Relaxed structures: amorphous SiO2/HfO2 with an oxide layer of 75% Sr and 25% U

Each slab has the added oxide between SiO2 below and HfO2 above. Learned potentials melted, quenched and relaxed it. DFT then relaxed only its middle, for up to 12 steps.

A slab (Hf24O108Si24Sr6U2), relaxed in r2SCAN:
164
Lattice="10.5 0 0 0 10.5 0 0 0 29" pbc="T T F"
O 8.038 7.598 5.088
O 9.515 9.741 5.111
O 1.297 8.131 5.174
O 1.598 0.231 5.338
O 1.614 5.299 5.291
O 8.597 4.931 5.474
O 2.584 2.646 5.588
O 6.602 9.758 5.567
Si 8.099 9.102 5.718
Si 0.568 9.525 5.671
O 4.185 0.449 6.049
Si 1.216 6.733 6.015
O 0.085 3.268 6.086
Si 1.607 3.85 6.096
Si 8.619 6.443 6.052
Si 2.69 1.112 6.171
Si 9.147 3.828 6.55
O 10.165 6.702 6.454
O 7.977 2.748 6.715
Si 5.559 10.349 6.707
O 2.138 6.81 7.35
O 8.351 9.051 7.33
O 0.426 9.484 7.298
O 7.773 6.522 7.425
O 6.371 1.012 7.454
O 2.039 4.202 7.614
O 2.243 1.185 7.74
O 9.152 0.88 7.915
Si 7.746 1.691 7.911
O 5.19 9.317 7.939
O 9.245 4.48 8.058
Si 9.56 9.828 8.085
Si 2.451 5.575 8.362
O 4.393 2.928 8.512
Si 8.066 5.465 8.605
O 4.051 5.562 8.608
O 6.657 4.666 8.685
Si 3.225 1.819 8.925
Si 5.089 4.333 9.081
O 7.407 2.16 9.426
Si 4.94 9.757 9.494
O 3.91 0.504 9.562
O 9.53 9.497 9.649
O 1.566 5.724 9.67
O 8.653 6.125 9.94
O 2.318 2.494 10.093
O 6.269 10.332 10.249
O 4.373 8.449 10.271
Si 7.137 1.159 10.679
O 5.115 4.134 10.695
O 8.524 0.645 11.236
Si 1.661 5.767 11.258
Si 9.355 6.542 11.325
Si 9.292 9.64 11.312
O 9.989 8.022 11.43
Si 2.449 2.882 11.652
O 2.399 7.153 11.68
O 6.336 2.002 11.832
O 0.14 5.637 11.796
Si 3.862 7.992 11.751
O 2.43 4.497 11.87
Si 5.282 3.24 12.041
O 0.126 10.284 12.136
O 3.864 2.432 12.298
O 8.205 6.417 12.447
O 4.84 6.831 12.375
O 8.055 9.101 12.45
O 1.192 2.317 12.484
O 3.683 9.201 12.744
Si 0.48 1.002 13.163
O 5.601 4.18 13.304
Si 8.219 7.77 13.404
Sr 1.188 8.467 13.474
Sr 5.747 10.169 13.827
O 9.78 1.552 14.045
O 1.636 0.334 14.093
U 5.154 6.077 14.278
O 6.9 7.496 14.326
O 9.531 7.715 14.325
O 3.156 5.52 14.9
O 7.081 1.876 15.242
Sr 1.1 3.789 15.158
O 4.355 7.712 15.189
O 7.722 9.822 15.459
Hf 2.443 0.24 15.93
O 4.391 0.244 15.904
U 8.658 0.983 15.914
O 5.895 5.455 15.966
O 1.851 8.705 16.071
Sr 8.594 6.557 16.177
Hf 2.769 6.944 16.359
O 1.962 2.073 16.458
O 0.808 5.856 16.455
O 10.474 0.06 16.729
O 9.712 2.598 16.661
Sr 5.354 2.375 16.99
Sr 5.849 9.16 17.374
O 7.434 0.618 17.816
O 4.021 4.293 17.792
O 4.271 7.135 17.759
O 6.872 3.997 18.049
O 7.034 7.093 17.968
O 2.178 0.141 18.051
Hf 0.595 1.845 18.16
Hf 0.694 9.132 18.201
O 1.316 3.818 18.343
Hf 5.571 5.548 18.295
O 1.872 7.33 18.256
O 9.764 7.677 18.342
Hf 0.59 5.686 18.486
O 9.296 5.366 19.228
O 10.146 10.479 19.213
O 4.214 2.042 19.29
O 9.417 2.371 19.275
Hf 3.079 3.802 19.514
O 4.369 9.208 19.512
Hf 8.257 0.533 19.622
Hf 8.029 3.762 19.622
Hf 8.167 7.245 19.585
Hf 3.261 0.381 19.748
Hf 3.321 7.454 19.696
O 4.306 5.624 19.912
O 1.757 1.981 20.049
O 7.429 9.111 19.991
O 1.764 5.634 20.133
O 6.934 5.636 20.127
O 1.783 9.046 20.099
O 7.012 2.073 20.203
O 2.959 0.345 21.767
O 8.21 0.345 21.771
O 2.957 3.845 21.769
O 8.209 3.845 21.773
O 2.96 7.345 21.765
O 8.211 7.344 21.771
O 0.431 0.345 21.959
O 5.682 0.345 21.963
O 0.429 3.846 21.963
O 5.679 3.843 21.962
O 0.431 7.346 21.962
O 5.684 7.344 21.962
Hf 1.545 2.096 22.25
Hf 1.545 5.597 22.249
Hf 1.547 9.095 22.248
Hf 6.797 2.095 22.255
Hf 6.796 5.593 22.253
Hf 6.798 9.095 22.253
Hf 4.21 7.344 23.35
Hf 4.21 0.343 23.352
Hf 9.462 0.344 23.354
Hf 4.208 3.843 23.353
Hf 9.46 3.844 23.357
Hf 9.46 7.345 23.355
O 2.914 2.097 23.725
O 8.166 2.097 23.73
O 2.913 5.599 23.724
O 8.164 5.596 23.729
O 2.915 9.098 23.722
O 8.165 9.097 23.728
O 0.108 2.093 23.776
O 5.356 2.094 23.78
O 0.107 5.595 23.778
O 5.354 5.593 23.775
O 0.108 9.095 23.775
O 5.356 9.093 23.775

A slab (Hf24O108Si24Sr6U2), relaxed in r2SCAN:
164
Lattice="10.5 0 0 0 10.5 0 0 0 29" pbc="T T F"
O 3.55 8.438 5.025
O 6.117 7.909 5.087
O 0.806 8.001 5.219
O 8.722 7.001 5.258
O 2.307 5.9 5.466
Si 2.321 7.546 5.647
O 5.354 0.035 5.684
O 6.654 5.325 5.727
Si 4.986 8.916 5.712
Si 7.18 6.887 5.817
O 6.625 2.439 6.089
Si 10.06 7.42 6.123
Si 6.469 0.862 6.609
O 7.717 10.283 6.553
O 0.992 3.598 6.66
Si 6.401 3.985 6.67
Si 1.484 5.181 6.715
O 0.138 6.085 6.884
O 4.889 4.062 7.239
O 9.618 8.591 7.175
O 7.299 7.582 7.303
O 2.421 7.739 7.262
O 4.834 8.659 7.318
Si 8.091 9.01 7.54
O 7.447 4.266 7.869
O 2.571 5.163 7.941
Si 1.266 2.675 7.995
O 0.709 1.144 8.107
Si 3.432 8.661 8.112
O 2.777 10.134 8.105
O 6.251 1.048 8.234
O 2.889 2.609 8.186
Si 3.678 4.028 8.306
Si 1.725 0.314 9.149
O 8.002 9.355 9.098
O 0.673 3.469 9.268
Si 7.77 4.394 9.428
O 3.558 7.649 9.452
O 3.91 4.718 9.775
O 8.387 5.842 9.814
O 0.699 9.884 10.014
O 8.741 3.261 10.064
Sr 5.348 1.535 10.195
O 6.358 4.202 10.232
O 2.603 1.083 10.293
Si 3.52 6.271 10.346
Si 10.281 3.134 10.559
Si 7.695 9.423 10.664
O 10.462 1.675 11.21
O 2.096 6.138 11.173
O 6.391 10.153 11.152
Si 10.453 0.04 11.319
O 4.87 6.366 11.314
Si 8.386 6.493 11.312
O 7.677 7.929 11.333
O 8.941 10.107 11.44
Si 5.87 5.081 11.542
O 3.786 9.464 11.637
O 0.268 4.167 11.7
O 9.93 6.593 11.808
Si 0.781 5.675 12.065
O 7.293 5.604 12.179
U 2.944 0.378 12.442
O 5.011 4.052 12.419
O 0.751 10.167 12.669
O 4.973 1.416 12.871
O 2.336 1.893 13.349
Sr 5.761 9.316 13.354
Si 5.299 2.88 13.534
O 1.109 5.718 13.642
O 6.928 2.943 13.688
O 3.362 9.842 14.175
Sr 0.312 2.182 14.576
O 4.423 3.234 14.812
O 9.155 4.074 14.781
Sr 0.882 8.961 14.829
O 8.239 9.486 14.942
Si 7.812 3.201 15.023
O 9.216 7.103 14.965
O 8.468 1.649 15.282
Hf 10.489 5.549 15.437
Sr 3.332 5.259 15.513
O 6.49 7.527 15.527
Si 8.049 7.963 15.614
Sr 3.685 1.185 15.809
Si 7.813 0.284 15.878
O 6.206 0.403 15.952
O 1.233 0.479 15.983
O 1.246 3.995 15.95
O 1.375 6.971 16.02
O 6.868 3.783 16.144
O 8.198 7.983 17.265
O 8.236 10.409 17.394
O 4.984 5.569 17.548
O 10.238 5.537 17.557
O 0.038 9.06 17.663
O 2.424 2.127 17.822
O 5.054 2.11 17.785
O 10.376 2.107 17.793
O 2.565 9.058 17.795
O 2.359 5.513 17.906
O 7.501 5.567 17.937
U 6.273 7.202 17.905
O 5.455 9.081 17.906
Hf 1.072 0.358 17.968
Hf 1.074 3.778 18.04
Hf 1.167 7.372 18.042
O 7.552 2.187 18.085
Hf 6.342 3.786 18.096
Hf 6.308 0.536 18.181
Hf 9.015 9.125 19.119
Hf 9.011 5.579 19.348
Hf 3.691 2.109 19.38
Hf 9.056 2.068 19.37
Hf 3.669 5.523 19.384
Hf 3.754 9.118 19.376
O 10.113 0.282 19.524
O 10.123 3.895 19.545
O 4.851 7.25 19.483
O 10.1 7.33 19.459
O 4.836 0.363 19.6
O 4.845 3.882 19.553
O 2.338 0.33 19.749
O 7.518 7.465 19.694
O 7.564 0.217 19.797
O 2.309 3.808 19.802
O 7.583 3.938 19.823
O 2.352 7.35 19.783
O 3.466 2.102 21.459
O 8.715 2.099 21.457
O 3.467 5.591 21.457
O 8.716 5.596 21.456
O 3.469 9.092 21.452
O 8.722 9.094 21.456
O 0.936 2.095 21.648
O 0.937 5.593 21.648
O 6.192 9.093 21.645
O 6.187 2.096 21.651
O 6.188 5.594 21.653
O 0.942 9.095 21.655
Hf 2.053 0.346 21.938
Hf 7.305 0.346 21.933
Hf 2.057 3.845 21.939
Hf 7.306 3.845 21.939
Hf 2.057 7.343 21.935
Hf 7.308 7.344 21.939
Hf 4.718 2.095 23.044
Hf 9.967 2.095 23.042
Hf 4.719 5.593 23.045
Hf 9.97 5.594 23.042
Hf 4.721 9.092 23.037
Hf 9.969 9.093 23.044
O 3.422 0.347 23.408
O 8.67 0.348 23.41
O 3.423 3.852 23.418
O 8.674 3.852 23.415
O 3.426 7.345 23.407
O 8.676 7.346 23.414
O 0.613 0.346 23.466
O 5.863 0.342 23.458
O 0.617 3.842 23.465
O 5.867 3.841 23.469
O 0.618 7.342 23.465
O 5.868 7.346 23.465

A slab (Hf24O108Si24Sr6U2), relaxed in r2SCAN:
164
Lattice="10.5 0 0 0 10.5 0 0 0 30" pbc="T T F"
O 10.174 3.996 5.483
O 0.719 6.55 5.551
O 10.313 9.225 5.643
O 7.575 3.194 5.785
O 9.475 1.37 5.874
O 2.319 4.42 5.861
O 6.128 1.006 5.96
O 4.923 3.544 6.135
Si 0.816 5 6.115
Si 9.132 2.937 6.191
Si 0.765 8.012 6.254
O 2.261 8.677 6.314
O 4.152 6.164 6.403
Si 10.264 0.127 6.527
Si 6.217 2.586 6.462
O 5.412 8.695 6.537
Si 3.755 4.588 6.634
O 3.888 0.28 6.714
O 1.303 0.606 6.743
Si 5.433 10.312 6.855
Si 2.505 10.096 7.116
Si 4.936 7.294 7.28
O 0.504 5.069 7.713
O 6.242 6.45 7.727
O 9.269 3.171 7.795
O 0.287 7.834 7.798
O 9.679 10.195 7.99
O 6.409 2.52 8.087
O 8.171 8.088 8.148
O 3.454 4.271 8.198
O 6.099 10.469 8.338
Si 9.619 8.668 8.548
Si 9.75 4.507 8.58
O 4.032 7.667 8.584
O 8.523 5.543 8.706
Si 7.463 6.754 8.72
O 2.544 9.824 8.708
Si 6.594 1.3 9.148
O 8.115 1.143 9.624
O 1.845 2.791 9.648
Si 3.073 8.564 9.553
Si 3.064 3.852 9.705
O 10.11 4.085 10.111
O 9.799 8.679 10.136
O 6.902 7.008 10.225
O 1.883 7.643 10.151
O 2.555 5.197 10.368
O 5.821 1.56 10.48
O 10.432 1.44 10.661
Si 0.612 2.88 10.678
O 3.862 9.276 10.74
O 4.044 3.234 10.865
Si 8.867 1.258 11.055
Si 2.145 6.476 11.247
Si 4.98 2.156 11.697
Si 9.566 8.938 11.736
Si 6.905 7.49 11.814
O 8.704 10.356 11.882
O 8.359 2.409 12.032
O 5.983 8.822 12.083
O 0.927 3.314 12.204
O 0.889 5.913 12.194
O 8.464 7.802 12.169
Si 4.503 9.565 12.164
Sr 8.591 4.794 12.294
O 3.244 6.891 12.286
O 4.576 0.707 12.369
O 0.33 8.9 12.648
O 6.627 6.182 12.693
O 5.659 2.937 12.902
Si 1.05 4.586 13.24
Sr 4.543 5.153 13.155
O 3.719 9.199 13.509
Sr 7.172 1.019 13.755
O 2.376 4.487 14.116
Sr 1.604 7.699 14.118
O 10.255 4.808 14.169
O 4.582 6.825 14.93
O 6.467 9.396 14.939
Hf 4.586 8.672 15.251
O 8.363 0.739 15.966
O 2.671 8.967 16.019
O 8.45 4.629 16.102
Sr 6.551 6.137 16.107
O 0.225 2.825 16.177
Sr 2.918 3.174 16.156
O 0.031 6.986 16.326
U 10.218 4.809 16.607
O 5.372 0.609 16.736
Hf 7.088 9.823 16.776
O 1.271 0.562 16.927
O 5.122 4.19 16.883
O 8.009 8.03 17.032
O 5.388 8.343 17.142
Hf 9.842 1.278 17.153
Si 2.083 9.728 17.277
O 1.457 4.889 17.422
Hf 9.768 7.884 17.907
O 1.154 8.84 18.293
O 9.04 10.001 18.262
O 9.199 2.657 18.387
O 3.3 9.981 18.395
O 3.546 2.534 18.518
O 9.341 6.004 18.478
Hf 4.931 0.927 18.585
O 6.392 6.067 18.558
O 3.855 6.145 18.672
Hf 5.252 4.247 18.79
O 6.272 2.331 19.048
Hf 5.321 7.751 19.014
O 6.313 9.91 18.991
U 2.329 5.835 19.95
Hf 8.082 2.776 20.042
Hf 7.957 6.032 20.026
O 1.288 0.742 20.086
O 1.351 4.138 20.146
Hf 2.269 9.492 20.136
Hf 8.044 9.568 20.068
Hf 2.422 2.333 20.175
O 6.759 4.389 20.239
O 1.392 7.485 20.327
O 9.271 7.964 20.276
O 6.794 7.804 20.351
O 3.852 4.328 20.49
O 3.868 8.023 20.473
O 3.883 0.804 20.558
O 8.758 0.883 20.611
O 9.188 4.388 20.632
O 2.74 2.601 22.195
O 7.991 2.603 22.2
O 2.731 6.087 22.198
O 7.981 6.087 22.2
O 2.739 9.591 22.197
O 7.99 9.591 22.198
O 0.014 2.593 22.39
O 5.265 2.596 22.392
O 0.008 6.089 22.394
O 5.257 6.095 22.399
O 0.015 9.588 22.386
O 5.261 9.592 22.393
Hf 4.15 0.846 22.681
Hf 9.401 0.84 22.68
Hf 4.144 4.344 22.685
Hf 9.391 4.34 22.686
Hf 4.144 7.842 22.685
Hf 9.396 7.838 22.682
Hf 1.482 2.592 23.778
Hf 6.733 2.595 23.782
Hf 1.477 6.088 23.782
Hf 6.728 6.093 23.785
Hf 1.481 9.588 23.778
Hf 6.731 9.592 23.78
O 2.772 0.844 24.146
O 8.024 0.845 24.147
O 0.333 0.838 24.205
O 5.584 0.844 24.208
O 0.327 4.339 24.212
O 2.768 4.341 24.156
O 5.577 4.344 24.214
O 8.018 4.344 24.161
O 0.329 7.841 24.21
O 2.769 7.84 24.153
O 5.58 7.847 24.215
O 8.021 7.84 24.151

A slab (Hf24O108Si24Sr6U2), relaxed in r2SCAN:
164
Lattice="10.5 0 0 0 10.5 0 0 0 29" pbc="T T F"
O 3.506 0.895 5.029
O 6.03 0.002 5.156
O 0.724 1.404 5.179
O 8.492 1.073 5.257
O 3.828 8.836 5.468
Si 4.524 10.298 5.692
Si 2.151 1.126 5.912
Si 9.848 1.529 6.036
O 1.508 7.546 6.029
Si 7.138 0.727 6.101
O 4.62 3.964 6.141
O 7.426 4.479 6.085
O 1.972 4.996 6.238
O 9.909 5.659 6.319
O 9.697 3.078 6.443
Si 2.565 8.672 6.512
O 1.912 10.171 6.633
O 6.497 2.115 6.672
Si 6.124 3.7 6.744
Si 0.924 6.165 6.703
O 2.488 2.455 6.807
Si 3.104 3.962 6.808
Si 8.919 4.444 6.791
O 4.598 0.019 7.33
O 9.974 0.565 7.349
O 7.571 10.186 7.285
O 3.237 8.404 7.986
Si 8.942 10.105 8.167
O 6.092 4.233 8.287
O 3.309 4.565 8.273
O 0.801 6.593 8.272
O 8.658 4.427 8.409
O 9.435 8.549 8.402
Si 4.135 9.627 8.615
Si 7.37 3.869 9.212
Si 10.332 7.478 9.235
O 5.455 8.832 9.205
O 7.612 2.295 9.456
O 3.414 0.013 9.674
O 8.977 0.157 9.693
Si 3.535 5.092 9.806
O 4.511 6.422 9.839
O 9.342 6.503 10.156
Si 5.354 7.699 10.328
Si 8.781 1.626 10.39
O 0.643 8.33 10.359
O 10.142 2.439 10.503
Sr 1.493 0.711 10.621
O 4.451 4.062 10.723
O 7.074 4.496 10.667
O 2.214 5.277 10.667
O 6.86 7.33 10.816
Si 8.312 6.953 11.361
Si 5.778 4.146 11.614
O 4.548 8.293 11.635
Sr 0.327 4.433 11.844
O 5.903 0.106 11.893
O 8.173 1.385 11.881
Si 0.207 8.255 11.968
O 9.028 8.251 12.056
O 5.905 2.704 12.289
Si 4.656 9.732 12.431
O 8.327 5.809 12.534
O 0.585 9.733 12.482
O 3.249 10.474 12.522
Si 6.714 1.347 12.572
O 0.808 6.985 12.693
O 5.784 5.337 12.771
Sr 3.14 6.278 12.934
O 1.236 1.966 13.154
Si 7.194 5.487 13.716
Hf 1.718 0.06 13.902
O 2.462 4.196 13.936
O 5.146 9.28 13.938
O 6.907 1.103 14.154
O 7.333 4.025 14.335
Si 1.906 2.796 14.404
Sr 7.92 9.353 14.65
O 2.605 8.974 14.777
O 7.358 6.582 14.883
O 4.288 7.04 15.024
O 2.826 1.552 15.07
Si 4.173 8.621 15.091
O 0.161 10.325 15.248
O 0.753 2.897 15.602
O 5.012 2.886 15.614
U 6.884 2.591 15.877
O 8.748 2.63 15.924
O 9.518 4.999 16.328
O 1.708 5.774 16.264
O 4.542 9.419 16.46
O 8.281 0.43 16.638
Hf 10.184 1.206 16.577
Sr 4.292 5.256 16.56
Sr 1.185 8.327 16.723
O 8.282 8.344 16.797
Hf 8.058 6.368 16.957
Hf 3.604 1.664 17.062
U 0.724 4.526 17.212
O 6.73 4.3 17.33
O 1.874 0.533 17.418
O 2.74 3.398 17.427
O 5.697 1.637 17.605
O 6.132 6.835 17.566
O 10.061 6.886 17.779
O 3.119 7.404 17.912
O 10.239 2.929 18.069
Hf 4.985 8.303 18.105
Hf 8.221 9.694 18.322
O 10.114 0.22 18.469
O 6.246 9.745 18.649
O 3.806 0.69 19.064
O 8.132 5.83 19.091
Hf 6.379 4.68 19.323
O 4.564 5.604 19.346
Hf 1.889 0.131 19.443
O 1.16 5.691 19.416
Hf 5.811 1.135 19.54
O 7.851 0.876 19.57
Hf 9.556 1.907 19.692
Hf 9.791 6.72 19.698
O 5.201 3.085 19.838
Hf 2.956 6.675 19.761
O 8.58 8.412 19.858
O 1.286 8.65 19.909
O 8.143 3.384 20.007
O 4.347 8.321 20.015
O 1.063 1.745 20.151
O 2.858 4.881 21.571
O 6.363 4.88 21.567
O 9.873 4.88 21.571
O 2.867 10.129 21.579
O 6.37 10.13 21.581
O 9.871 10.132 21.575
O 2.87 2.353 21.772
O 6.374 2.355 21.769
O 9.872 2.354 21.774
O 2.865 7.605 21.772
O 6.367 7.604 21.764
O 9.866 7.605 21.767
Hf 1.12 3.471 22.059
Hf 4.62 3.47 22.053
Hf 8.123 3.469 22.056
Hf 1.116 8.722 22.06
Hf 4.617 8.722 22.063
Hf 8.118 8.722 22.059
Hf 2.871 0.884 23.163
Hf 6.372 0.887 23.163
Hf 9.872 0.883 23.163
Hf 2.863 6.132 23.157
Hf 6.365 6.134 23.152
Hf 9.866 6.136 23.156
O 1.117 4.842 23.533
O 4.613 4.841 23.522
O 8.116 4.844 23.523
O 1.119 10.091 23.535
O 4.62 10.092 23.536
O 8.125 10.091 23.533
O 1.123 2.034 23.59
O 4.624 2.034 23.582
O 8.121 2.034 23.589
O 1.112 7.284 23.586
O 4.618 7.282 23.584
O 8.113 7.284 23.583

A slab (Hf24O108Si24Sr6U2), relaxed in r2SCAN:
164
Lattice="10.5 0 0 0 10.5 0 0 0 29" pbc="T T F"
O 3.889 1.062 5.135
O 4.682 3.587 5.051
O 5.248 6.187 5.128
O 7.399 4.626 5.163
O 4.439 8.883 5.225
O 2.062 2.992 5.488
Si 5.783 4.693 5.546
O 0.279 1.008 5.567
O 9.86 3.636 5.739
Si 3.622 2.554 5.774
O 8.658 9.953 5.824
O 9.553 6.292 5.897
Si 5.192 7.603 5.923
Si 4.602 10.347 5.932
O 6.201 0.14 6.1
Si 0.587 2.57 6.059
Si 8.778 4.847 6.063
O 6.732 8.081 6.2
O 0.325 8.695 6.334
Si 10.162 10.208 6.365
Si 7.301 9.563 6.602
Si 10.303 7.266 6.988
O 5.727 4.439 7.139
O 4.367 7.405 7.293
O 3.867 2.398 7.394
O 4.069 10.345 7.477
O 8.222 4.952 7.61
O 1.017 6.368 7.604
O 0.714 2.523 7.675
O 10.142 0.188 7.919
O 9.318 7.638 8.233
O 7.586 9.566 8.205
Si 6.739 4.906 8.296
Si 4.22 1.172 8.419
Si 10.347 1.604 8.686
O 8.846 2.315 8.713
Si 4.479 6.776 8.767
O 3.236 5.753 8.919
O 5.992 6.196 8.906
Si 1.668 6.148 9.072
O 5.621 1.323 9.225
Si 8.497 8.63 9.186
O 6.845 3.887 9.517
O 3.062 0.918 9.555
Si 8.171 3.089 9.937
O 0.966 4.938 9.878
O 1.517 7.543 9.917
O 4.329 7.792 10.013
O 0.388 1.569 10.175
O 7.376 8.08 10.23
O 9.648 9.177 10.188
Si 6.111 1.319 10.785
O 9.157 4.049 10.782
O 9.834 6.707 10.846
Si 0.33 8.222 10.844
Si 2.508 0.23 10.898
O 7.578 2.023 11.021
Si 10.334 5.193 11.032
O 1.293 9.715 11.149
O 6.42 10.331 11.284
O 3.723 9.755 11.537
O 4.987 2.131 11.621
Si 4.169 8.183 11.565
Si 6.974 8.856 11.573
O 2.466 1.364 12.17
O 5.7 8.071 12.231
Sr 10.325 2.264 12.318
O 0.391 4.719 12.473
O 0.328 8.017 12.55
O 8.195 8.934 12.618
O 3.315 7.366 12.668
Si 3.893 2.021 12.829
Si 9.54 8.502 13.413
O 3.602 3.397 13.604
Sr 2.062 9.533 13.649
O 4.488 0.873 13.805
Sr 2.153 5.437 13.868
O 10.119 9.791 14.211
O 9.008 7.353 14.459
O 9.156 3.628 14.622
Sr 5.163 7.107 14.553
O 6.345 9.045 15.139
O 3.716 9.017 15.323
U 8.882 5.333 15.394
O 6.93 5.398 15.398
U 5.049 10.418 15.666
Sr 4.894 3.613 15.845
O 0.177 5.771 15.933
Sr 8.501 9.466 15.92
O 3.628 5.808 15.967
O 6.745 1.028 16.188
O 3.663 1.281 16.266
O 8.689 7.588 17.705
O 8.693 5.086 17.753
O 1.73 7.594 17.784
O 5.341 7.556 17.788
O 5.367 5.021 17.934
Hf 3.483 6.344 17.919
O 5.17 10.293 17.948
O 5.229 2.348 18.044
O 8.804 2.347 17.957
O 1.662 2.376 17.993
O 1.74 5.107 18.007
O 1.664 10.393 18.028
O 8.826 10.378 18.031
Hf 0.107 6.399 18.154
Hf 3.379 1.197 18.323
Hf 7.014 1.244 18.287
Hf 6.962 6.412 18.282
Hf 0.007 1.223 18.477
Hf 1.779 8.951 19.415
Hf 1.762 3.795 19.499
Hf 5.219 3.772 19.514
Hf 8.752 3.792 19.45
O 3.51 7.855 19.53
Hf 5.213 8.939 19.451
Hf 8.751 8.977 19.486
O 10.479 7.875 19.592
O 7.032 2.689 19.737
O 7.014 7.862 19.701
O 3.459 2.639 19.769
O 3.537 5.165 19.844
O 10.426 5.2 19.847
O 10.474 2.66 19.865
O 7.06 5.203 19.913
O 3.503 10.368 19.923
O 6.985 10.409 19.878
O 10.471 10.39 19.986
O 1.743 4.017 21.593
O 5.242 4.017 21.592
O 8.737 4.019 21.595
O 1.753 9.267 21.589
O 5.254 9.267 21.593
O 8.748 9.269 21.59
O 1.745 1.296 21.783
O 5.247 1.295 21.79
O 8.745 1.299 21.786
O 1.747 6.546 21.787
O 5.249 6.546 21.789
O 8.748 6.546 21.788
Hf 3.496 0.182 22.073
Hf 6.997 0.182 22.076
Hf 10.495 0.184 22.068
Hf 3.497 5.433 22.073
Hf 6.996 5.431 22.077
Hf 10.495 5.433 22.075
Hf 1.743 2.768 23.176
Hf 5.243 2.77 23.178
Hf 8.743 2.769 23.18
Hf 1.749 8.02 23.175
Hf 5.251 8.02 23.179
Hf 8.75 8.02 23.176
O 10.488 4.064 23.549
O 10.499 9.315 23.542
O 3.491 1.625 23.598
O 6.995 1.622 23.604
O 10.495 1.621 23.6
O 3.492 4.067 23.55
O 6.986 4.064 23.553
O 0 6.873 23.603
O 3.498 6.876 23.598
O 7 6.872 23.604
O 3.501 9.318 23.55
O 7.002 9.316 23.552

A slab (Hf24O108Si24Sr6U2), relaxed in r2SCAN:
164
Lattice="10.5 0 0 0 10.5 0 0 0 29" pbc="T T F"
O 6.951 3.549 5.027
O 6.337 0.711 5.097
O 4.456 2.57 5.397
O 8.089 6.135 5.353
O 9.718 8.455 5.409
Si 6.037 2.273 5.538
O 7.079 8.586 5.579
O 1.895 8.942 5.561
O 0.237 0.528 5.704
Si 8.378 7.651 5.944
O 2.039 2.406 6.034
Si 7.242 4.876 5.999
Si 0.393 9.435 6.003
Si 6.135 9.835 6.018
O 3.613 6.975 6.088
O 4.548 9.423 6.068
O 5.799 5.492 6.393
Si 3.227 8.515 6.416
O 9.952 2.892 6.525
Si 0.662 1.818 6.61
Si 3.451 2.865 6.653
O 3.433 4.455 6.935
Si 4.321 5.8 6.959
O 6.229 2.314 7.136
O 8.01 4.345 7.344
O 8.595 7.397 7.532
O 6.647 10.227 7.516
O 0.296 9.447 7.616
Si 8.977 3.139 7.808
O 2.76 8.645 7.99
Si 6.831 1.205 8.137
O 3.767 2.085 8.07
O 0.946 1.65 8.221
O 8.358 1.677 8.239
O 4.397 6.359 8.455
Si 1.286 8.733 8.677
O 0.512 7.299 8.854
Si 9.348 7.569 8.957
O 9.842 3.46 9.15
O 5.902 1.368 9.448
Si 4.301 1.634 9.552
Si 0.342 2.244 9.609
O 9.315 9.036 9.662
O 8.513 6.543 9.897
Si 4.257 6.346 10.037
O 3.468 0.363 10.099
O 1.673 9.269 10.161
O 3.195 5.175 10.425
O 3.502 7.688 10.439
O 10.141 1.06 10.482
O 1.488 2.929 10.536
O 5.79 6.091 10.553
O 4.082 2.798 10.674
Si 3.526 9.318 10.753
O 5.226 9.4 10.875
Si 9.318 10.16 10.868
Si 7.304 6.51 11.003
O 7.725 10.455 11.036
Si 2.812 3.742 11.101
O 7.312 7.967 11.703
Si 6.596 9.448 11.681
O 7.726 5.315 12.005
Sr 0.935 7.624 12.029
O 10.025 9.607 12.191
O 3.057 9.28 12.375
O 2.623 4.002 12.652
Sr 1.481 0.783 12.797
O 4.663 7.086 13.037
O 6.44 9.909 13.223
Sr 5.129 4.757 13.302
O 9.728 6.513 13.436
Si 8.484 5.492 13.469
Si 3.624 8.135 13.593
O 6.465 2.325 13.738
O 9.031 4.035 13.946
O 3.831 1.77 14.109
O 2.275 7.391 14.121
O 9.06 1.173 14.422
Sr 0.983 4.646 14.385
O 7.199 5.955 14.355
Sr 8.737 9.076 14.448
Hf 5.302 0.395 14.536
O 4.18 9.203 14.742
O 1.039 2.115 14.779
O 0.804 9.98 14.812
U 7.787 2.539 15.139
Si 3.748 2.606 15.529
O 5.03 3.618 15.695
O 6.716 0.762 15.818
O 2.639 3.775 15.885
U 0.28 0.9 16.079
Hf 6.847 6.191 16.347
O 7.698 4.349 16.398
O 7.879 7.844 16.411
O 3.758 1.327 16.563
O 4.87 6.351 16.644
Sr 2.832 8.138 16.646
O 9.152 2.326 16.695
O 9.333 10.256 16.763
Hf 3.737 4.839 17.259
O 1.365 2.054 17.803
O 2.194 5.985 17.806
O 1.409 9.852 17.76
O 6.842 2.441 18.006
O 6.814 9.664 18.035
Hf 8.059 0.777 18.229
O 7.629 6.043 18.231
Hf 2.962 0.653 18.35
Hf 8.227 4.042 18.421
O 3.986 9.384 18.403
Hf 8.161 8.053 18.485
O 4.334 3.769 18.72
O 10.139 4.551 18.807
O 10.1 7.498 18.865
O 9.207 2.183 19.233
O 9.155 9.826 19.269
Hf 0.97 6.031 19.445
Hf 0.577 2.705 19.553
Hf 0.542 9.342 19.568
Hf 5.588 9.67 19.62
O 4.389 1.025 19.682
Hf 5.667 2.633 19.652
O 1.568 0.758 20.015
O 6.899 0.801 20.038
O 6.878 8.057 20.021
O 7.095 4.068 20.054
O 1.784 4.265 20.103
O 1.799 7.816 20.084
O 0.504 2.557 21.719
O 5.753 2.558 21.726
O 0.504 6.058 21.721
O 5.754 6.057 21.727
O 0.505 9.557 21.721
O 5.755 9.556 21.726
O 3.032 2.552 21.921
O 8.28 2.553 21.922
O 3.032 6.053 21.92
O 8.281 6.053 21.921
O 3.033 9.553 21.918
O 8.282 9.552 21.922
Hf 1.92 0.802 22.205
Hf 7.169 0.801 22.21
Hf 1.919 4.302 22.204
Hf 7.168 4.303 22.21
Hf 1.919 7.802 22.204
Hf 7.168 7.802 22.21
Hf 4.505 2.551 23.311
Hf 9.757 2.552 23.305
Hf 4.504 6.052 23.31
Hf 9.756 6.052 23.306
Hf 4.504 9.551 23.309
Hf 9.757 9.55 23.308
O 0.551 0.806 23.678
O 3.36 0.802 23.733
O 5.8 0.804 23.683
O 8.612 0.802 23.733
O 0.551 4.304 23.676
O 3.359 4.303 23.732
O 5.8 4.304 23.684
O 8.611 4.303 23.732
O 0.552 7.805 23.678
O 3.359 7.802 23.731
O 5.8 7.805 23.684
O 8.611 7.801 23.735
